Relaxed surfaces of GaReO5 (I-4)

Miller indices refer to the conventional cell with roughly a = 9.2 Å, c = 8.5 Å. A slab's termination, or an adsorbate's site, needn't be the most stable one. Unless it was free, the lattice is the bulk crystal's, which may come from another functional.

A (001) slab (12 Ga, 60 O and 12 Re atoms), relaxed in r2SCAN:
84
Lattice="9.6491 0 0 0 9.6491 0 0 0 24.8289" pbc="T T F"
O 3.099 3.921 7.173
O 6.55 5.728 7.173
O 4.722 1.456 7.344
O 0.387 3.047 7.299
O 9.262 6.602 7.299
O 4.927 8.193 7.344
O 1.237 0.393 7.534
O 7.396 2.26 7.456
O 2.254 7.389 7.456
O 8.412 9.256 7.534
Ga 9.184 1.348 7.653
Ga 0.465 8.302 7.653
Re 1.822 3.561 8.227
Re 7.828 6.089 8.227
Re 5.98 1.838 8.4
Re 3.669 7.811 8.4
O 8.167 4.675 9.097
O 1.482 4.974 9.097
O 6.38 0.434 9.334
O 2.277 2.265 9.327
O 7.372 7.385 9.327
O 3.269 9.215 9.334
O 5.435 3.135 9.45
O 4.214 6.515 9.45
Ga 1.345 0.492 9.525
Ga 8.305 9.157 9.525
O 9.193 1.239 9.55
O 0.456 8.41 9.55
O 0.166 3.426 11.343
O 9.483 6.223 11.343
O 1.733 0.592 11.426
O 7.127 2.56 11.429
Ga 5.315 3.521 11.41
Ga 4.334 6.128 11.41
O 2.522 7.089 11.429
O 7.916 9.057 11.426
O 4.436 1.564 11.549
O 3.575 4.347 11.451
O 6.074 5.303 11.451
O 5.214 8.085 11.549
Re 8.525 3.038 12.356
Re 1.124 6.612 12.356
Re 3.038 1.124 12.473
Re 6.612 8.525 12.473
O 8.085 4.436 13.28
O 1.564 5.214 13.28
O 9.057 1.733 13.403
O 2.56 2.522 13.4
O 5.303 3.575 13.378
Ga 3.521 4.334 13.418
Ga 6.128 5.315 13.418
O 4.347 6.074 13.378
O 7.089 7.127 13.4
O 0.592 7.916 13.403
O 6.223 0.166 13.486
O 3.426 9.483 13.486
O 1.239 0.456 15.279
Ga 9.157 1.345 15.304
Ga 0.492 8.305 15.304
O 8.41 9.193 15.279
O 3.135 4.214 15.379
O 6.515 5.435 15.379
O 7.385 2.277 15.501
O 0.434 3.269 15.495
O 9.215 6.38 15.495
O 2.265 7.372 15.501
O 4.675 1.482 15.731
O 4.974 8.167 15.731
Re 1.838 3.669 16.428
Re 7.811 5.98 16.428
Re 6.089 1.822 16.602
Re 3.561 7.828 16.602
Ga 1.348 0.465 17.176
Ga 8.302 9.184 17.176
O 9.256 1.237 17.294
O 0.393 8.412 17.294
O 2.26 2.254 17.373
O 7.389 7.396 17.373
O 6.602 0.387 17.53
O 8.193 4.722 17.485
O 1.456 4.927 17.485
O 3.047 9.262 17.53
O 5.728 3.099 17.656
O 3.921 6.55 17.656

A (103) slab (20 Ga, 100 O and 20 Re atoms), relaxed in r2SCAN with the first 66 atoms held:
140
Lattice="9.6491 0 0 -4.8245 15.0255 0 0 0 29.3769" pbc="T T F"
O 3.134 10.874 11.753
O 7.139 3.878 11.879
O 0.624 4.716 11.9
O -3.134 12.076 12.088
O -0.408 13.038 12.129
O 3.326 6.13 12.442
O 2.32 13.947 12.398
O 6.323 6.484 12.54
Re 1.123 3.182 12.6
O -4.641 14.717 12.677
Ga 0.494 14.892 12.736
O -0.624 7.974 12.808
O 3.573 0.686 12.938
O 6.076 1.591 13.191
Re 6.668 4.954 13.164
O 2.51 8.703 13.224
Ga 4.331 2.397 13.442
O -0.183 2.578 13.481
O 5.295 9.745 13.465
O 2.505 3.381 13.641
Ga 3.511 10.482 13.644
Re 2.981 7.117 13.767
O -1.562 10.541 13.751
O 5.233 4.298 13.881
Ga -3.511 11.433 13.909
O 1.562 11.327 13.97
O 4.355 12.156 14.137
Re -1.123 8.925 14.201
O 7.958 5.143 14.344
O -2.51 13.172 14.47
O 0.624 14.011 14.491
O 1.691 6.345 14.679
O 4.416 7.307 14.72
O 8.151 0.4 15.033
O -2.505 8.217 14.989
O 1.498 0.753 15.131
Re 1.123 12.477 15.191
O 0.183 8.986 15.268
Ga 5.318 9.161 15.327
O 4.201 2.243 15.399
O 3.573 9.981 15.529
O 7.335 2.972 15.815
O 6.076 10.886 15.782
Re -2.981 14.249 15.755
Ga 4.331 11.692 16.033
O 0.47 4.014 16.056
O -0.183 11.873 16.072
Ga -1.314 4.751 16.235
O 2.505 12.676 16.232
O 3.263 4.81 16.342
Re 7.805 1.387 16.358
Ga 1.314 5.702 16.5
O 5.233 13.593 16.472
O 6.386 5.596 16.561
O -0.47 6.425 16.728
Re 3.702 3.194 16.792
O -1.691 14.438 16.935
O 2.314 7.442 17.061
O 5.449 8.28 17.082
O 6.515 0.614 17.27
O -0.408 1.576 17.311
O 2.32 2.486 17.58
O -1.498 9.694 17.624
O 1.498 10.048 17.722
Re 5.947 6.746 17.782
O 5.008 3.255 17.859
O 2.147 4.659 6.652
O 8.106 2.566 7.248
O 7.449 5.206 7.918
O 4.465 4.945 8
Re 2.832 5.391 8.016
O 2.838 7.197 7.957
O 0.428 6.214 8.283
Re 7.79 3.6 8.543
O 6.598 7.773 8.468
Ga -1.34 6.885 8.572
Ga 1.325 7.915 8.852
O -0.432 8.59 8.929
O 2.274 9.642 9.236
O 5.536 10.332 9.166
O 6.469 2.921 9.479
O -0.436 3.738 9.513
O 2.192 4.751 9.546
Re 6.02 8.828 9.781
O -1.522 11.953 9.837
O 1.51 12.229 9.928
Ga 0.514 5.594 10.18
O 4.156 13.767 10.25
O -1.239 6.397 10.403
O 4.67 8.125 10.529
Re 1.85 10.705 10.563
O -2.289 14.512 10.619
O 1.224 7.336 10.659
O 5.231 0.458 10.841
Ga -0.531 8.149 10.882
O -2.323 9.044 10.946
Ga 3.479 1.176 11.15
O 8.022 1.289 11.098
Re -1.862 12.9 11.188
Ga 6.166 2.108 11.28
O 0.407 10.06 11.273
O 1.605 2.054 11.356
O 4.346 2.846 11.522
Re 3.691 14.689 11.601
Ga 0.485 3.451 17.961
O 4.186 11.518 18.012
O -1.238 4.306 18.174
O 1.242 5.16 18.396
Re 1.787 8.495 18.357
O -2.333 12.28 18.409
Ga -0.475 6.073 18.549
O 0.427 13.32 18.514
O 4.648 6.139 18.665
Ga -1.371 14.011 18.777
O 7.332 6.884 18.854
O 3.228 14.041 18.948
Re -1.835 10.686 18.958
O 0.348 7.759 19.128
Ga 1.307 14.965 19.055
O -3.297 14.851 19.154
O 4.331 0.655 19.275
Re 3.641 12.423 19.411
O 3.034 8.652 19.498
O 0.686 2.516 19.709
O 7.022 1.6 19.775
O -3.093 9.953 19.827
O -0.403 10.896 20.006
O 2.235 11.718 20.186
Ga 0.439 12.624 20.272
Re 1.131 0.961 20.401
O 4.903 12.475 20.529
O 6.036 4.071 20.739
O -1.272 13.499 20.699
O 1.206 14.25 20.921
Ga 4.328 0.158 21.108
Re 6.511 2.511 21.193
O 9.466 0.372 21.279
O 2.511 1.055 21.47
O 5.146 1.665 21.973
O 7.803 2.668 22.28
